Relaxed crystal structures

La2CuFeO6 (R-3), relaxed in r2SCAN+U:
{"group": "R-3", "cell": {"a": 5.545, "c": 13.3}, "sites": [["La", "6c", 0, 0, 0.2504], ["Fe", "3a", 0, 0, 0], ["Cu", "3b", 0, 0, 0.5], ["O", "18f", 0.5627, 1.0024, 0.2503]]}

CuMn(CO3)2 (P-1), relaxed in r2SCAN+U:
{"group": "P-1", "cell": {"a": 5.782, "b": 5.961, "c": 5.659, "alpha": 48.96, "beta": 47.38, "gamma": 47.51}, "sites": [["Mn", "1a", 0, 0, 0], ["Cu", "1h", 0.5, 0.5, 0.5], ["C", "2i", 0.2396, 0.27, 0.2325], ["O", "2i", 0.5111, 0.0075, 0.2395], ["O", "2i", 0.2436, 0.5332, 0.957], ["O", "2i", 0.9521, 0.2795, 0.5085]]}

Cu2ZnO4 (Fd-3m), relaxed in r2SCAN+U:
{"group": "Fd-3m", "origin": 2, "cell": {"a": 8.27}, "sites": [["Zn", "8a", 0.125, 0.125, 0.125], ["Cu", "16d", 0.5, 0.5, 0.5], ["O", "32e", 0.2609, 0.2609, 0.2609]]}

LiCu4AlO8 (F-43m), relaxed in r2SCAN+U:
{"group": "F-43m", "cell": {"a": 8.143}, "sites": [["Li", "4a", 0, 0, 0], ["Al", "4d", 0.75, 0.75, 0.75], ["Cu", "16e", 0.3732, 0.3732, 0.3732], ["O", "16e", 0.1355, 0.1355, 0.1355], ["O", "16e", 0.6219, 0.6219, 0.6219]]}

CuMgFeO4 (Imma), relaxed in r2SCAN+U:
{"group": "Imma", "cell": {"a": 5.94, "b": 5.936, "c": 8.37}, "sites": [["Mg", "4e", 0, 0.25, 0.1289], ["Cu", "4b", 0, 0, 0.5], ["Fe", "4d", 0.25, 0.25, 0.75], ["O", "8h", 0, 0.9797, 0.2616], ["O", "8i", 0.2723, 0.25, 0.9912]]}

Cu2ZnO4 (I41/amd), relaxed in r2SCAN+U:
{"group": "I4_1/amd", "origin": 2, "cell": {"a": 5.411, "c": 10.408}, "sites": [["Zn", "4a", 0, 0.75, 0.125], ["Cu", "8d", 0, 0, 0.5], ["O", "16h", 0, 0.4786, 0.2493]]}

Cu2ZnO4 (I41/a), relaxed in r2SCAN+U:
{"group": "I4_1/a", "origin": 2, "cell": {"a": 5.34, "c": 9.477}, "sites": [["Cu", "8c", 0, 0, 0], ["Zn", "4b", 0, 0.25, 0.625], ["O", "16f", 0.165, 0.0479, 0.8317]]}
